Relaxed structures from a DFT study of a free-standing 1.07 nm thick (001) film of TiSi2 (Fddd); with a the shortest axis and c the longest, 5 atomic layers

They can include metastable forms, forms that only their symmetry keeps from distorting, and reference structures, such as a clean host or a free molecule. Many lattices were held, and may come from another functional.

A film (10 Si and 5 Ti atoms), relaxed in PBEsol:
15
Lattice="4.7607 0 0 -2.3597 4.1347 0 0 0 23.5" pbc="T T F"
Si 1.213 0.597 7.502
Ti -1.18 2.067 7.506
Si 1.188 3.538 7.502
Si 3.591 0.682 9.631
Ti 1.2 2.067 9.597
Si -1.19 3.452 9.631
Ti 2.38 0 11.75
Si -0.019 1.393 11.75
Si 2.42 2.741 11.75
Ti 0 0 13.903
Si 2.373 1.39 13.869
Si 0.028 2.745 13.869
Si 1.284 0.718 15.998
Ti -1.18 2.067 15.994
Si 1.117 3.417 15.998

A film (10 Si and 5 Ti atoms), relaxed in r2SCAN:
15
Lattice="4.7607 0 0 -2.3597 4.1347 0 0 0 23.5" pbc="T T F"
Si 1.219 0.572 7.49
Ti -1.18 2.067 7.499
Si 1.182 3.563 7.49
Si 3.601 0.675 9.628
Ti 1.2 2.067 9.583
Si -1.2 3.46 9.628
Ti 2.38 0 11.75
Si -0.029 1.399 11.75
Si 2.43 2.736 11.75
Ti 0 0 13.918
Si 2.362 1.395 13.872
Si 0.039 2.74 13.872
Si 1.308 0.725 16.01
Ti -1.18 2.067 16.001
Si 1.093 3.41 16.01

A film (10 Si and 5 Ti atoms, net moment 0.7 μB), relaxed in r2SCAN:
15
Lattice="4.7607 0 0 -2.3597 4.1347 0 0 0 23.5" pbc="T T F"
Si 1.218 0.547 7.488
Ti -1.18 2.067 7.516
Si 1.183 3.588 7.488
Si 3.599 0.677 9.633
Ti 1.2 2.067 9.574
Si -1.198 3.458 9.633
Ti 2.38 0 11.75
Si -0.025 1.397 11.75
Si 2.426 2.738 11.75
Ti 0 0 13.926
Si 2.364 1.394 13.867
Si 0.037 2.741 13.867
Si 1.329 0.738 16.012
Ti -1.18 2.067 15.984
Si 1.072 3.397 16.012
